Relaxed surfaces of Sc2YSbTe3 (P21/m)

Miller indices refer to the conventional cell with roughly a = 8.4 Å, b = 4.2 Å, c = 12.0 Å, beta = 89.1°. A slab's termination, or an adsorbate's site, needn't be the most stable one. Unless it was free, the lattice is the bulk crystal's, which may come from another functional.

A (001) slab (2 Sb, 4 Sc, 6 Te and 2 Y atoms), relaxed in RPBE:
14
Lattice="4.2746 0 0 0 8.5448 0 0 0 24.5046" pbc="T T F"
Te 3.206 7.456 7.709
Te 3.206 3.244 7.751
Y 1.069 1.078 7.907
Sc 3.206 3.174 10.598
Sc 3.206 7.485 10.553
Sb 1.069 1.055 10.938
Te 1.069 5.333 10.858
Te 3.206 3.212 13.646
Sb 3.206 7.489 13.567
Sc 1.069 5.37 13.906
Sc 1.069 1.06 13.952
Y 3.206 7.466 16.598
Te 1.069 1.089 16.795
Te 1.069 5.301 16.753

A (001) slab with H added as an adsorbate (1 H, 4 Sb, 8 Sc, 12 Te and 4 Y atoms), relaxed in RPBE with the first 14 atoms held:
29
Lattice="-8.5493 0 0 -4.2746 -8.5448 0 0 0 24.5046" pbc="T T F"
Te -9.618 -5.301 6.501
Te -5.343 -5.301 6.501
Te -5.343 -1.089 6.459
Te -1.069 -1.089 6.459
Y -11.755 -7.466 6.657
Y -7.481 -7.466 6.657
Sc -9.618 -5.37 9.348
Sc -5.343 -5.37 9.348
Sc -5.343 -1.06 9.303
Sc -1.069 -1.06 9.303
Te -7.481 -3.212 9.608
Te -3.206 -3.212 9.608
Sb -11.755 -7.489 9.688
Sb -7.481 -7.489 9.688
Sb -1.076 -1.061 12.337
Sb -5.336 -1.049 12.325
Te -9.618 -5.343 12.443
Te -5.344 -5.336 12.431
Sc -7.474 -7.477 12.587
Sc -7.481 -3.191 12.607
Sc -3.202 -3.177 12.633
Sc -11.767 -7.499 12.678
Y -5.382 -1.158 15.297
Y -1.026 -1.182 15.335
Te -7.464 -3.286 15.518
Te -3.215 -3.228 15.548
Te -11.772 -7.492 15.601
Te -7.316 -7.297 15.631
H -9.011 -7.506 16.011

A (001) slab with OH added as an adsorbate (1 H, 1 O, 4 Sb, 8 Sc, 12 Te and 4 Y atoms), relaxed in RPBE with the first 14 atoms held:
30
Lattice="-8.5493 0 0 -4.2746 -8.5448 0 0 0 24.5046" pbc="T T F"
Te -9.618 -5.301 6.501
Te -5.343 -5.301 6.501
Te -5.343 -1.089 6.459
Te -1.069 -1.089 6.459
Y -11.755 -7.466 6.657
Y -7.481 -7.466 6.657
Sc -9.618 -5.37 9.348
Sc -5.343 -5.37 9.348
Sc -5.343 -1.06 9.303
Sc -1.069 -1.06 9.303
Te -7.481 -3.212 9.608
Te -3.206 -3.212 9.608
Sb -11.755 -7.489 9.688
Sb -7.481 -7.489 9.688
Sb -5.343 -1.039 12.311
Te -9.618 -5.328 12.376
Te -5.343 -5.318 12.374
Sb -1.069 -1.039 12.386
Sc -7.519 -3.138 12.649
Sc -3.168 -3.138 12.649
Sc -11.794 -7.491 12.707
Sc -7.442 -7.491 12.707
Y -5.343 -1.054 15.365
Te -11.708 -7.393 15.51
Te -7.528 -7.393 15.51
Te -7.433 -3.26 15.454
Te -3.253 -3.26 15.454
Y -1.069 -1.06 15.942
O -1.069 -1.078 17.936
H -1.069 -1.06 18.899

A (001) slab with OH added as an adsorbate (1 H, 1 O, 4 Sb, 8 Sc, 12 Te and 4 Y atoms), relaxed in RPBE with the first 14 atoms held:
30
Lattice="-8.5493 0 0 -4.2746 -8.5448 0 0 0 24.5046" pbc="T T F"
Te -9.618 -5.301 6.501
Te -5.343 -5.301 6.501
Te -5.343 -1.089 6.459
Te -1.069 -1.089 6.459
Y -11.755 -7.466 6.657
Y -7.481 -7.466 6.657
Sc -9.618 -5.37 9.348
Sc -5.343 -5.37 9.348
Sc -5.343 -1.06 9.303
Sc -1.069 -1.06 9.303
Te -7.481 -3.212 9.608
Te -3.206 -3.212 9.608
Sb -11.755 -7.489 9.688
Sb -7.481 -7.489 9.688
Te -9.615 -5.338 12.345
Te -5.347 -5.338 12.345
Sb -5.364 -1.053 12.427
Sb -1.048 -1.053 12.427
Sc -7.481 -7.528 12.626
Sc -3.206 -3.127 12.57
Sc -7.481 -3.157 12.723
Sc -11.755 -7.498 12.779
Te -7.481 -7.1 15.334
Te -3.206 -3.597 15.271
Te -11.755 -7.654 15.64
Te -7.481 -2.999 15.593
Y -4.999 -1.057 15.689
Y -1.413 -1.057 15.689
O -3.206 -1.093 17.192
H -3.206 -1.92 17.707

A (001) slab (4 Sb, 8 Sc, 12 Te and 4 Y atoms), relaxed in RPBE with the first 14 atoms held:
28
Lattice="-8.5493 0 0 -4.2746 -8.5448 0 0 0 24.5046" pbc="T T F"
Te -9.618 -5.301 6.501
Te -5.343 -5.301 6.501
Te -5.343 -1.089 6.459
Te -1.069 -1.089 6.459
Y -11.755 -7.466 6.657
Y -7.481 -7.466 6.657
Sc -9.618 -5.37 9.348
Sc -5.343 -5.37 9.348
Sc -5.343 -1.06 9.303
Sc -1.069 -1.06 9.303
Te -7.481 -3.212 9.608
Te -3.206 -3.212 9.608
Sb -11.755 -7.489 9.688
Sb -7.481 -7.489 9.688
Sb -5.343 -1.046 12.307
Sb -1.069 -1.047 12.315
Te -9.618 -5.331 12.388
Te -5.343 -5.326 12.388
Sc -7.483 -3.167 12.64
Sc -3.203 -3.167 12.64
Sc -11.758 -7.477 12.693
Sc -7.478 -7.477 12.693
Y -5.343 -1.067 15.338
Y -1.069 -1.063 15.348
Te -11.753 -7.445 15.537
Te -7.483 -7.445 15.537
Te -7.48 -3.231 15.488
Te -3.207 -3.231 15.488
